Relaxed crystal structures

Ca3OsO6 (P21/c), relaxed in r2SCAN:
{"group": "P2_1/c", "cell": {"a": 5.532, "b": 5.797, "c": 9.712, "beta": 125.07}, "sites": [["Ca", "2a", 0, 0, 0], ["Ca", "4e", 0.2644, 0.0613, 0.7446], ["Os", "2d", 0.5, 0, 0.5], ["O", "4e", 0.1601, 0.0482, 0.2745], ["O", "4e", 0.2732, 0.681, 0.0564], ["O", "4e", 0.4015, 0.2261, 0.068]]}

CaRu2O6 (P-31m), relaxed in r2SCAN:
{"group": "P-31m", "cell": {"a": 5.176, "c": 4.906}, "sites": [["Ca", "1a", 0, 0, 0], ["Ru", "2d", "1/3", "2/3", 0.5], ["O", "6k", 0.3714, 0, 0.2869]]}

CaRu2O6 (Pmn21), relaxed in r2SCAN:
{"group": "Pmn2_1", "cell": {"a": 7.509, "b": 5.364, "c": 5.245}, "sites": [["Ca", "2a", 0, 0.8071, 0.986], ["Ru", "4b", 0.2508, 0.7433, 0.4954], ["O", "2a", 0, 0.2402, 0.0817], ["O", "2a", 0, 0.7348, 0.4152], ["O", "4b", 0.2114, 0.0423, 0.705], ["O", "4b", 0.2049, 0.5475, 0.799]]}

CaOs2O6 (P-31m), relaxed in r2SCAN:
{"group": "P-31m", "cell": {"a": 5.237, "c": 4.88}, "sites": [["Ca", "1a", 0, 0, 0], ["Os", "2d", "1/3", "2/3", 0.5], ["O", "6k", 0.3692, 0, 0.2872]]}

CaOs2O6 (P-31m), relaxed in r2SCAN:
{"group": "P-31m", "cell": {"a": 5.191, "c": 5.001}, "sites": [["Ca", "1a", 0, 0, 0], ["Os", "2d", "1/3", "2/3", 0.5], ["O", "6k", 0.3616, 0, 0.2884]]}

LaOsO4 (Cmc21), relaxed in r2SCAN:
{"group": "Cmc2_1", "cell": {"a": 3.857, "b": 14.436, "c": 5.634}, "sites": [["La", "4a", 0.5, 0.3386, 0.44], ["Os", "4a", 0, 0.414, -0.0103], ["O", "4a", 0, 0.3002, 0.1806], ["O", "4a", 0, 0.341, 0.7091], ["O", "4a", 0, 0.4675, 0.3212], ["O", "4a", 0.5, 0.4145, -0.0008]]}

KCaOsO4 (P4/nmm), relaxed in r2SCAN:
{"group": "P4/nmm", "origin": 2, "cell": {"a": 3.859, "c": 12.772}, "sites": [["K", "2c", 0.25, 0.25, 0.0968], ["Ca", "2c", 0.25, 0.25, 0.4036], ["Os", "2c", 0.25, 0.25, 0.7371], ["O", "2c", 0.25, 0.25, 0.5769], ["O", "2c", 0.25, 0.25, 0.8844], ["O", "4f", 0.75, 0.25, 0.2743]]}

KOsO3 (R-3), relaxed in r2SCAN:
{"group": "R-3", "cell": {"a": 5.303, "c": 18.196}, "sites": [["K", "6c", 0, 0, 0.1454], ["Os", "6c", 0, 0, 0.3354], ["O", "18f", 0.0035, 0.383, 0.94]]}

BaOs2O6 (P-31m), relaxed in r2SCAN:
{"group": "P-31m", "cell": {"a": 5.346, "c": 5.507}, "sites": [["Ba", "1a", 0, 0, 0], ["Os", "2d", "1/3", "2/3", 0.5], ["O", "6k", 0.3908, 0, 0.311]]}

BaOs2O6 (P-31m), no spin, relaxed in r2SCAN:
{"group": "P-31m", "cell": {"a": 5.343, "c": 5.505}, "sites": [["Ba", "1a", 0, 0, 0], ["Os", "2d", "1/3", "2/3", 0.5], ["O", "6k", 0.3872, 0, 0.314]]}
